Relaxed structures from a DFT study of Nb on Mo's site beside an adatom of H in free-standing monolayer 2H-MoSe2

They can include metastable forms and reference structures, such as a clean host or a free molecule. Learned potentials proposed many of the starting structures, and made any amorphous part.

A slab (HMo35NbSe72), relaxed in HSE06:
109
Lattice="19.6876 0 0 -9.8438 17.05 0 0 0 19" pbc="T T F"
Se 0.022 1.948 7.815
Se 9.839 1.895 7.849
Se 13.112 1.897 7.847
Se 16.37 1.916 7.831
Se -1.644 4.744 7.847
Se 14.757 4.747 7.849
Se 3.283 7.581 7.849
Se 4.919 10.414 7.848
Se 6.556 13.247 7.848
Se 0.002 13.258 7.849
Se 3.282 13.259 7.849
Se -8.164 16.081 7.823
Se -1.636 16.1 7.849
Se 1.64 16.101 7.848
Se 4.915 16.102 7.844
Se 8.17 16.057 7.813
Se 3.289 1.893 7.855
Se 6.565 1.894 7.851
Se 1.649 4.749 7.851
Se 4.923 4.738 7.853
Se 8.201 4.737 7.851
Se 11.479 4.74 7.85
Se -3.281 7.58 7.851
Se 0.001 7.578 7.852
Se 6.562 7.577 7.852
Se 9.842 7.578 7.851
Se 13.122 7.582 7.851
Se -4.917 10.417 7.851
Se -1.638 10.418 7.85
Se 1.642 10.418 7.851
Se 8.202 10.416 7.851
Se 11.486 10.418 7.852
Se -6.554 13.252 7.852
Se -3.276 13.258 7.851
Se 9.849 13.254 7.853
Se -4.91 16.1 7.852
Mo 3.3 0 9.502
Mo 9.846 0 9.499
Mo 13.123 0.002 9.498
H 17.988 0.981 9.5
Mo 4.928 2.843 9.502
Mo 8.203 2.843 9.501
Mo 11.478 2.843 9.499
Mo -1.648 2.861 9.5
Mo 1.66 2.861 9.502
Mo 14.746 2.853 9.498
Mo -0.002 5.684 9.502
Mo 3.284 5.693 9.503
Mo 6.562 5.684 9.502
Mo 9.841 5.684 9.501
Mo 13.12 5.689 9.5
Mo 16.403 5.685 9.5
Mo -4.921 8.523 9.501
Mo -1.639 8.524 9.501
Mo 1.642 8.525 9.502
Mo 4.92 8.525 9.502
Mo 8.202 8.524 9.502
Mo 11.483 8.524 9.502
Mo -6.556 11.359 9.502
Mo -3.277 11.363 9.501
Mo 0.002 11.365 9.5
Mo 3.283 11.365 9.5
Mo 6.555 11.358 9.5
Mo 9.844 11.362 9.501
Mo -8.194 14.193 9.501
Mo -4.914 14.204 9.501
Mo -1.635 14.206 9.5
Mo 1.642 14.207 9.498
Mo 4.921 14.209 9.498
Mo 8.196 14.181 9.5
Nb -9.826 17.04 9.5
Mo -3.271 17.048 9.501
Mo 6.543 17.047 9.498
Se 3.289 1.893 11.149
Se 13.113 1.896 11.149
Se 3.282 13.261 11.149
Se 9.848 13.255 11.148
Se 1.641 16.101 11.148
Se 0.021 1.947 11.187
Se 6.566 1.893 11.152
Se 9.841 1.894 11.15
Se 16.37 1.916 11.166
Se -1.645 4.743 11.155
Se 1.648 4.749 11.153
Se 4.923 4.738 11.152
Se 8.202 4.737 11.152
Se 11.48 4.738 11.15
Se 14.757 4.745 11.151
Se -3.281 7.579 11.151
Se 0.001 7.578 11.152
Se 3.283 7.582 11.154
Se 6.562 7.578 11.152
Se 9.842 7.578 11.152
Se 13.122 7.581 11.152
Se -4.917 10.416 11.152
Se -1.637 10.418 11.152
Se 1.642 10.419 11.151
Se 4.919 10.416 11.153
Se 8.201 10.417 11.151
Se 11.486 10.418 11.151
Se 6.555 13.248 11.15
Se -6.554 13.252 11.151
Se -3.275 13.258 11.151
Se 0.004 13.259 11.15
Se -8.166 16.081 11.18
Se -4.909 16.1 11.151
Se -1.634 16.1 11.151
Se 4.914 16.102 11.152
Se 8.17 16.057 11.184

A slab (HMo35NbSe72), relaxed in HSE06:
109
Lattice="19.6876 0 0 -9.8438 17.05 0 0 0 19" pbc="T T F"
Se 0.019 1.942 7.161
Se 3.294 1.889 7.193
Se 6.576 1.889 7.179
Se 9.854 1.889 7.181
Se 13.132 1.889 7.192
Se 16.408 1.899 7.196
Se -1.633 4.739 7.189
Se 1.659 4.746 7.18
Se 4.935 4.731 7.179
Se 8.214 4.73 7.18
Se 11.494 4.73 7.181
Se 14.773 4.735 7.185
Se -3.269 7.576 7.179
Se 0.012 7.576 7.179
Se 3.293 7.576 7.178
Se 6.574 7.57 7.18
Se 9.854 7.57 7.181
Se 13.137 7.571 7.182
Se -4.907 10.411 7.179
Se -1.627 10.414 7.179
Se 1.653 10.415 7.179
Se 4.93 10.407 7.182
Se 8.213 10.409 7.192
Se 11.498 10.407 7.185
Se -6.545 13.247 7.189
Se 6.565 13.235 7.187
Se 9.861 13.241 7.195
Se -3.265 13.253 7.179
Se 0.014 13.255 7.179
Se 3.294 13.255 7.189
Se -8.141 16.076 7.161
Se -4.893 16.094 7.18
Se -1.624 16.095 7.178
Se 1.645 16.096 7.182
Se 4.912 16.099 7.187
Se 8.187 16.081 7.24
Nb 0.087 0.037 8.846
Mo 4.94 2.839 8.832
Mo 8.215 2.836 8.83
Mo 11.489 2.838 8.834
Mo 14.771 2.847 8.843
Mo -1.64 2.852 8.844
Mo 1.662 2.866 8.838
Mo -3.275 5.689 8.834
Mo 0.016 5.689 8.833
Mo 3.298 5.689 8.83
Mo 6.574 5.677 8.83
Mo 9.854 5.676 8.831
Mo 13.132 5.679 8.833
Mo -4.908 8.52 8.831
Mo -1.628 8.522 8.83
Mo 1.653 8.523 8.83
Mo 4.932 8.517 8.831
Mo 8.214 8.512 8.834
Mo 11.496 8.514 8.832
Mo -6.543 11.35 8.834
Mo 6.56 11.347 8.841
Mo 9.863 11.349 8.842
Mo -3.266 11.359 8.83
Mo 0.013 11.361 8.829
Mo 3.291 11.356 8.833
Mo -8.183 14.184 8.843
Mo -4.898 14.2 8.833
Mo -1.625 14.2 8.83
Mo 1.647 14.203 8.834
Mo 4.933 14.202 8.842
Mo -6.519 17.036 8.838
Mo -3.257 17.042 8.83
Mo 0.009 17.044 8.832
Mo 3.274 17.038 8.842
Mo 16.34 0.023 8.856
Mo 8.201 14.12 8.855
Se 8.186 16.079 10.379
Se 3.301 1.893 10.478
Se 6.578 1.889 10.481
Se 9.85 1.889 10.482
Se 13.123 1.894 10.487
Se 16.404 1.922 10.498
Se 0.026 1.96 10.522
Se 4.936 4.733 10.481
Se 8.213 4.729 10.48
Se 11.492 4.732 10.483
Se 14.771 4.745 10.487
Se -1.632 4.75 10.485
Se 1.662 4.754 10.486
Se -3.269 7.58 10.484
Se 0.013 7.58 10.482
Se 3.292 7.576 10.482
Se 6.572 7.567 10.482
Se 9.855 7.567 10.483
Se 13.138 7.572 10.482
Se -4.903 10.41 10.483
Se -1.627 10.415 10.48
Se 1.649 10.413 10.482
Se 4.922 10.399 10.488
Se 8.213 10.399 10.486
Se 11.506 10.4 10.487
Se -6.535 13.242 10.484
Se 3.284 13.25 10.484
Se 6.548 13.218 10.504
Se 9.878 13.226 10.498
Se -3.262 13.252 10.482
Se 0.01 13.252 10.482
Se -8.122 16.073 10.522
Se -4.884 16.093 10.486
Se -1.626 16.094 10.482
Se 1.634 16.093 10.488
Se 4.888 16.092 10.505
H 8.025 15.983 11.839

A slab (HMo35NbSe72, charge -1, net moment 1 μB), relaxed in HSE06:
109
Lattice="19.6876 0 0 -9.8438 17.05 0 0 0 19" pbc="T T F"
Se 8.169 10.407 7.239
Se 11.519 10.407 7.239
Se 0 1.928 7.269
Se 3.276 1.89 7.291
Se 6.56 1.889 7.28
Se 9.844 1.889 7.275
Se 13.127 1.889 7.28
Se 16.412 1.89 7.291
Se -1.641 4.747 7.279
Se 1.641 4.747 7.279
Se 4.915 4.735 7.273
Se 8.199 4.732 7.265
Se 11.489 4.732 7.265
Se 14.773 4.735 7.273
Se -3.276 7.586 7.276
Se 0 7.587 7.28
Se 3.276 7.586 7.276
Se 6.548 7.572 7.262
Se 9.844 7.576 7.259
Se 13.14 7.572 7.262
Se -4.915 10.429 7.286
Se -1.639 10.426 7.286
Se 1.639 10.426 7.286
Se 4.916 10.429 7.286
Se -6.57 13.271 7.319
Se -3.283 13.264 7.295
Se 0 13.262 7.289
Se 3.283 13.264 7.295
Se 6.57 13.271 7.319
Se 9.844 13.272 7.349
Se -8.172 16.068 7.299
Se -4.913 16.097 7.294
Se -1.638 16.099 7.285
Se 1.639 16.099 7.285
Se 4.913 16.097 7.294
Se 8.172 16.068 7.299
Mo 9.844 11.298 8.849
Mo 3.311 0.005 8.946
Mo 6.573 -0.002 8.937
Mo 9.844 -0.001 8.932
Mo 13.115 -0.002 8.937
Mo 16.377 0.005 8.946
Mo 4.924 2.846 8.928
Mo 8.204 2.842 8.921
Mo 11.484 2.842 8.921
Mo 14.764 2.846 8.928
Mo -1.648 2.866 8.936
Mo 1.648 2.866 8.936
Mo -3.281 5.695 8.925
Mo 0 5.696 8.93
Mo 3.282 5.695 8.925
Mo 6.56 5.683 8.916
Mo 9.844 5.681 8.908
Mo 13.128 5.683 8.916
Mo -4.919 8.525 8.924
Mo -1.639 8.531 8.931
Mo 1.64 8.531 8.931
Mo 4.919 8.525 8.924
Mo 8.191 8.518 8.902
Mo 11.497 8.518 8.902
Mo -6.554 11.367 8.941
Mo -3.275 11.367 8.94
Mo 0 11.368 8.938
Mo 3.276 11.367 8.94
Mo 6.554 11.367 8.941
Mo -1.637 14.209 8.94
Mo 1.637 14.209 8.94
Nb 0 0.009 8.959
Mo -8.19 14.199 9.001
Mo -4.913 14.208 8.954
Mo 4.913 14.208 8.954
Mo 8.19 14.199 9.001
Se 9.844 7.58 10.547
Se 3.286 1.91 10.581
Se 6.567 1.902 10.576
Se 9.844 1.901 10.573
Se 13.121 1.902 10.576
Se 16.402 1.91 10.581
Se 0 1.953 10.617
Se 4.924 4.743 10.572
Se 8.206 4.741 10.563
Se 11.482 4.741 10.563
Se 14.763 4.743 10.572
Se -1.645 4.755 10.581
Se 1.645 4.755 10.581
Se -3.283 7.582 10.578
Se 0 7.584 10.582
Se 3.283 7.582 10.578
Se 6.566 7.576 10.565
Se 13.122 7.576 10.565
Se -4.918 10.41 10.585
Se -1.638 10.418 10.588
Se 1.638 10.418 10.588
Se 4.918 10.41 10.585
Se 8.217 10.411 10.555
Se 11.471 10.411 10.555
Se -6.535 13.24 10.614
Se 6.535 13.24 10.614
Se -3.27 13.258 10.595
Se 0 13.261 10.59
Se 3.27 13.258 10.595
Se -8.149 16.117 10.631
Se -4.901 16.11 10.598
Se -1.634 16.106 10.587
Se 1.634 16.106 10.587
Se 4.901 16.11 10.598
Se 8.149 16.117 10.631
Se 9.844 13.37 10.783
H 9.843 14.534 11.761

A slab (HMo35NbSe72, charge -1, net moment 1 μB), relaxed in HSE06:
109
Lattice="19.6876 0 0 -9.8438 17.05 0 0 0 19" pbc="T T F"
Se 6.562 1.896 7.732
Se 9.844 1.894 7.723
Se 13.126 1.896 7.732
Se -1.645 4.734 7.748
Se 1.646 4.735 7.748
Se 4.924 4.734 7.733
Se 8.205 4.737 7.723
Se 11.483 4.737 7.723
Se 14.764 4.733 7.733
Se -3.282 7.578 7.726
Se 0 7.57 7.733
Se 3.283 7.579 7.726
Se 6.563 7.578 7.722
Se 9.844 7.578 7.72
Se 13.125 7.578 7.722
Se -4.92 10.417 7.721
Se -1.639 10.418 7.722
Se 1.639 10.418 7.722
Se 4.92 10.417 7.721
Se 8.205 10.421 7.725
Se 11.483 10.422 7.725
Se -6.558 13.257 7.733
Se -3.281 13.261 7.724
Se 0 13.259 7.721
Se 3.281 13.261 7.725
Se 6.558 13.257 7.734
Se 9.844 13.267 7.744
Se -8.177 16.092 7.745
Se -4.914 16.104 7.738
Se -1.637 16.102 7.723
Se 1.638 16.102 7.724
Se 4.914 16.103 7.739
Se 8.176 16.092 7.745
Se 0 1.936 7.764
Se 3.281 1.894 7.759
Se 16.407 1.893 7.759
Nb 0 0.004 9.427
Mo 3.31 0.002 9.401
Mo 6.576 -0.002 9.378
Mo 9.844 -0.001 9.371
Mo 13.112 -0.002 9.379
Mo 16.378 0.001 9.402
Mo 4.931 2.845 9.389
Mo 8.208 2.843 9.372
Mo 11.48 2.843 9.373
Mo 14.757 2.845 9.389
Mo 1.668 2.862 9.417
Mo 18.02 2.862 9.417
Mo 0 5.688 9.391
Mo 3.292 5.694 9.382
Mo 6.567 5.686 9.372
Mo 9.844 5.685 9.369
Mo 13.121 5.686 9.373
Mo 16.396 5.694 9.382
Mo -4.924 8.527 9.37
Mo -1.64 8.527 9.373
Mo 1.64 8.527 9.373
Mo 4.924 8.527 9.37
Mo 8.204 8.524 9.369
Mo 11.484 8.524 9.369
Mo -6.556 11.358 9.373
Mo -3.279 11.365 9.37
Mo 0 11.366 9.369
Mo 3.279 11.365 9.37
Mo 6.556 11.358 9.373
Mo 9.844 11.363 9.378
Mo -8.191 14.186 9.394
Mo -4.913 14.203 9.379
Mo -1.638 14.206 9.371
Mo 1.638 14.206 9.371
Mo 4.912 14.203 9.38
Mo 8.191 14.186 9.394
Se 3.313 1.896 11.05
Se 6.578 1.895 11.026
Se 9.844 1.893 11.02
Se 13.11 1.895 11.027
Se 4.936 4.745 11.028
Se 8.208 4.739 11.018
Se 11.48 4.739 11.018
Se 14.752 4.745 11.028
Se -1.663 4.777 11.045
Se 1.663 4.777 11.045
Se -3.287 7.592 11.022
Se 0 7.589 11.026
Se 3.288 7.592 11.022
Se 6.565 7.581 11.017
Se 9.844 7.578 11.016
Se 13.123 7.581 11.017
Se -4.917 10.415 11.019
Se -1.638 10.422 11.018
Se 1.638 10.422 11.018
Se 4.917 10.415 11.02
Se 8.202 10.413 11.02
Se 11.486 10.414 11.02
Se -6.544 13.238 11.029
Se 6.544 13.238 11.029
Se 9.844 13.245 11.034
Se -3.273 13.255 11.021
Se 0 13.257 11.018
Se 3.273 13.255 11.022
Se -4.89 16.094 11.034
Se -1.631 16.098 11.022
Se 1.63 16.098 11.022
Se 4.89 16.093 11.035
Se 16.375 1.896 11.051
Se -8.119 16.049 11.072
Se 8.119 16.049 11.073
Se 0.001 2.093 11.15
H 0.001 0.454 11.28

A slab (HMo35NbSe72), relaxed in rev-vdW-DF2:
109
Lattice="19.8217 0 0 -9.9108 17.1661 0 0 0 19" pbc="T T F"
Se 0 1.945 7.746
Se 3.298 1.907 7.742
Se 6.605 1.91 7.714
Se 9.911 1.909 7.706
Se 13.217 1.91 7.714
Se 16.524 1.907 7.742
Se -1.657 4.767 7.729
Se 1.656 4.768 7.729
Se 4.956 4.767 7.715
Se 8.259 4.769 7.705
Se 11.562 4.769 7.705
Se 14.866 4.767 7.715
Se -3.304 7.63 7.706
Se 0 7.624 7.713
Se 3.304 7.63 7.706
Se 6.608 7.63 7.704
Se 9.911 7.63 7.702
Se 13.214 7.629 7.704
Se -4.954 10.489 7.702
Se -1.651 10.489 7.703
Se 1.651 10.489 7.703
Se 4.953 10.489 7.702
Se 8.26 10.492 7.707
Se 11.561 10.492 7.707
Se -6.605 13.348 7.716
Se 6.604 13.348 7.716
Se -3.303 13.352 7.706
Se 0 13.351 7.702
Se 3.303 13.352 7.706
Se 9.911 13.359 7.727
Se -8.236 16.203 7.732
Se -4.949 16.215 7.72
Se -1.65 16.213 7.705
Se 1.65 16.213 7.705
Se 4.949 16.215 7.72
Se 8.235 16.203 7.733
Nb 0 0.006 9.443
Mo 3.329 0 9.409
Mo 6.62 -0.001 9.385
Mo 9.911 0 9.378
Mo 13.202 -0.001 9.385
Mo 16.492 0 9.41
Mo 1.67 2.883 9.424
Mo 4.961 2.865 9.396
Mo 8.262 2.864 9.38
Mo 11.56 2.864 9.38
Mo 14.86 2.865 9.397
Mo 18.152 2.883 9.424
Mo -3.312 5.735 9.389
Mo 0 5.728 9.397
Mo 3.312 5.735 9.389
Mo 6.611 5.725 9.38
Mo 9.911 5.724 9.376
Mo 13.211 5.725 9.38
Mo -4.956 8.585 9.376
Mo -1.653 8.585 9.38
Mo 1.653 8.585 9.38
Mo 4.956 8.585 9.376
Mo 8.26 8.583 9.376
Mo 11.562 8.583 9.376
Mo -6.601 11.435 9.38
Mo -3.301 11.442 9.376
Mo 0 11.443 9.375
Mo 3.301 11.442 9.376
Mo 6.6 11.435 9.38
Mo 9.911 11.441 9.385
Mo -8.246 14.285 9.402
Mo -4.947 14.301 9.386
Mo -1.649 14.304 9.377
Mo 1.649 14.304 9.377
Mo 4.947 14.301 9.387
Mo 8.246 14.285 9.402
Se 6.609 7.633 11.049
Se 9.911 7.63 11.048
Se 13.212 7.633 11.049
Se -1.65 10.493 11.05
Se 1.65 10.493 11.05
Se 0 13.348 11.049
Se 3.329 1.911 11.082
Se 6.621 1.909 11.058
Se 9.911 1.908 11.051
Se 13.201 1.909 11.059
Se 16.493 1.911 11.083
Se -1.673 4.81 11.077
Se 1.673 4.811 11.077
Se 4.967 4.779 11.06
Se 8.263 4.772 11.051
Se 11.559 4.772 11.051
Se 14.855 4.779 11.06
Se -3.309 7.644 11.055
Se 0 7.643 11.058
Se 3.309 7.644 11.055
Se -4.95 10.487 11.051
Se 4.95 10.487 11.051
Se 8.256 10.484 11.052
Se 11.565 10.484 11.052
Se -6.588 13.327 11.062
Se -3.294 13.345 11.053
Se 3.294 13.345 11.053
Se 6.588 13.327 11.062
Se 9.911 13.336 11.068
Se -8.167 16.153 11.108
Se -4.923 16.205 11.067
Se -1.643 16.208 11.054
Se 1.642 16.208 11.054
Se 4.923 16.205 11.067
Se 8.168 16.154 11.108
Se 0 2.101 11.176
H 0.006 0.395 11.298

A slab (HMo35NbSe72, charge -1, net moment 1 μB), relaxed in rev-vdW-DF2:
109
Lattice="19.8217 0 0 -9.9108 17.1661 0 0 0 19" pbc="T T F"
Se 0.002 1.923 7.236
Se 3.295 1.904 7.244
Se 6.601 1.905 7.227
Se 9.905 1.906 7.216
Se 13.212 1.908 7.213
Se 16.517 1.927 7.201
Se -1.649 4.773 7.232
Se 1.652 4.774 7.235
Se 4.95 4.768 7.231
Se 8.254 4.77 7.223
Se 11.561 4.773 7.217
Se 14.867 4.779 7.216
Se -3.3 7.635 7.223
Se 0.002 7.633 7.229
Se 3.303 7.635 7.231
Se 6.604 7.633 7.231
Se 9.908 7.634 7.227
Se 13.215 7.635 7.222
Se -4.952 10.492 7.227
Se -1.649 10.491 7.226
Se 1.654 10.492 7.23
Se 4.958 10.495 7.238
Se 8.256 10.496 7.24
Se 11.563 10.496 7.233
Se -6.606 13.348 7.238
Se -3.303 13.349 7.227
Se 0 13.347 7.223
Se 3.309 13.348 7.233
Se -8.241 16.197 7.242
Se -4.951 16.208 7.231
Se -1.654 16.207 7.22
Se 1.638 16.205 7.212
Se 4.926 16.2 7.194
Se 6.62 13.353 7.259
Se 9.902 13.364 7.269
Se 8.235 16.189 7.26
Mo 16.458 0.021 8.838
Mo 1.656 2.88 8.916
Mo 4.956 2.862 8.904
Mo 8.258 2.86 8.892
Mo 11.559 2.862 8.884
Mo 14.864 2.871 8.882
Mo 18.161 2.871 8.907
Mo -3.306 5.732 8.895
Mo 0 5.733 8.905
Mo 3.304 5.732 8.905
Mo 6.606 5.723 8.899
Mo 9.91 5.722 8.892
Mo 13.214 5.725 8.89
Mo -4.952 8.585 8.896
Mo -1.65 8.587 8.899
Mo 1.651 8.588 8.904
Mo 4.953 8.585 8.905
Mo 8.257 8.582 8.904
Mo 11.565 8.582 8.898
Mo -6.598 11.438 8.906
Mo -3.299 11.442 8.899
Mo 0.001 11.444 8.9
Mo 3.3 11.444 8.907
Mo 6.603 11.44 8.919
Mo 9.914 11.433 8.912
Mo -8.24 14.287 8.928
Mo -4.946 14.299 8.906
Mo -1.649 14.302 8.896
Mo 1.647 14.305 8.895
Mo 4.954 14.309 8.907
Mo -6.583 17.161 8.913
Mo -3.295 17.161 8.898
Mo -0.003 17.163 8.889
Mo 3.285 17.159 8.88
Mo 8.254 14.293 8.963
Nb -9.91 17.163 8.96
Se 13.213 1.906 10.548
Se 3.307 1.909 10.579
Se 6.611 1.905 10.568
Se 9.913 1.907 10.56
Se 16.51 1.896 10.552
Se -0.002 1.963 10.619
Se -1.661 4.779 10.573
Se 1.654 4.786 10.581
Se 4.956 4.77 10.573
Se 8.261 4.766 10.565
Se 11.563 4.765 10.56
Se 14.864 4.768 10.562
Se -3.303 7.632 10.57
Se -0.002 7.636 10.576
Se 3.302 7.634 10.578
Se 6.606 7.626 10.574
Se 9.914 7.625 10.569
Se 13.218 7.626 10.566
Se -4.947 10.485 10.573
Se -1.649 10.491 10.573
Se 1.648 10.493 10.577
Se 4.947 10.486 10.583
Se 8.26 10.481 10.585
Se 11.572 10.48 10.578
Se -6.586 13.336 10.588
Se -3.294 13.347 10.573
Se 6.581 13.337 10.603
Se 9.928 13.326 10.596
Se 0.001 13.352 10.57
Se 3.297 13.358 10.574
Se -8.199 16.191 10.621
Se -4.933 16.208 10.579
Se -1.645 16.21 10.568
Se 1.647 16.214 10.564
Se 4.946 16.229 10.555
Se 8.308 16.14 10.781
H 9.307 15.493 11.806

A slab (HMo35NbSe72, charge -2), relaxed in rev-vdW-DF2:
109
Lattice="19.8217 0 0 -9.9108 17.1661 0 0 0 19" pbc="T T F"
Se 0 1.937 7.231
Se 3.293 1.901 7.248
Se 6.6 1.899 7.239
Se 9.911 1.9 7.234
Se 13.221 1.899 7.239
Se 16.529 1.901 7.248
Se -1.65 4.777 7.238
Se 1.65 4.777 7.238
Se 4.947 4.765 7.232
Se 8.254 4.762 7.223
Se 11.568 4.762 7.223
Se 14.875 4.765 7.232
Se -3.297 7.635 7.231
Se 0 7.636 7.237
Se 3.297 7.635 7.231
Se 6.594 7.624 7.217
Se 9.911 7.626 7.209
Se 13.228 7.624 7.217
Se -4.95 10.498 7.234
Se -1.649 10.494 7.24
Se 1.649 10.494 7.24
Se 4.95 10.498 7.234
Se 8.235 10.481 7.188
Se 11.587 10.48 7.188
Se 0 13.348 7.245
Se -4.954 16.202 7.247
Se -1.652 16.204 7.242
Se 1.652 16.204 7.242
Se 4.953 16.202 7.247
Se -3.313 13.349 7.251
Se 3.313 13.349 7.251
Se -6.625 13.358 7.269
Se 6.625 13.358 7.269
Se 9.911 13.377 7.258
Se -8.238 16.175 7.258
Se 8.238 16.175 7.258
Mo 9.912 11.416 8.804
Nb 0 0.011 8.945
Mo 3.326 0.001 8.92
Mo 16.495 0.001 8.92
Mo -1.654 2.885 8.918
Mo 1.654 2.885 8.918
Mo 4.952 2.864 8.908
Mo 8.258 2.859 8.901
Mo 11.564 2.859 8.901
Mo 14.87 2.864 8.908
Mo -3.302 5.734 8.905
Mo 0 5.736 8.91
Mo 3.302 5.734 8.905
Mo 6.604 5.723 8.895
Mo 9.911 5.719 8.886
Mo 13.217 5.723 8.895
Mo -4.951 8.584 8.898
Mo -1.65 8.588 8.91
Mo 1.65 8.588 8.91
Mo 4.951 8.584 8.898
Mo 8.251 8.581 8.874
Mo 11.57 8.581 8.874
Mo -3.299 11.437 8.915
Mo 0 11.441 8.916
Mo 3.299 11.437 8.915
Mo 6.611 11.427 8.903
Mo 13.21 11.427 8.903
Mo -4.954 14.305 8.929
Mo -1.651 14.299 8.917
Mo 1.651 14.299 8.917
Mo 4.954 14.305 8.929
Mo -3.298 17.159 8.914
Mo 0 17.161 8.91
Mo 3.298 17.159 8.914
Mo 8.286 14.288 8.981
Mo 11.535 14.288 8.982
Se 9.911 7.637 10.542
Se 8.295 10.502 10.545
Se 11.527 10.502 10.545
Se 3.302 1.915 10.585
Se 6.607 1.91 10.576
Se 9.911 1.91 10.573
Se 13.214 1.91 10.576
Se 16.52 1.915 10.585
Se 0 1.963 10.623
Se -1.656 4.788 10.584
Se 1.656 4.788 10.584
Se 4.957 4.775 10.573
Se 8.262 4.774 10.564
Se 11.56 4.774 10.564
Se 14.865 4.775 10.573
Se -3.308 7.636 10.577
Se 0 7.637 10.584
Se 3.308 7.636 10.577
Se 6.615 7.637 10.562
Se 13.207 7.636 10.562
Se -4.964 10.483 10.577
Se -1.65 10.486 10.589
Se 1.65 10.487 10.589
Se 4.964 10.483 10.577
Se -6.597 13.323 10.603
Se -3.302 13.343 10.59
Se 0 13.347 10.588
Se 3.302 13.343 10.59
Se 6.597 13.323 10.603
Se -8.221 16.214 10.64
Se -4.945 16.214 10.597
Se -1.649 16.209 10.586
Se 1.649 16.209 10.586
Se 4.945 16.214 10.597
Se 8.221 16.214 10.64
Se 9.911 13.478 10.803
H 9.909 14.772 11.812
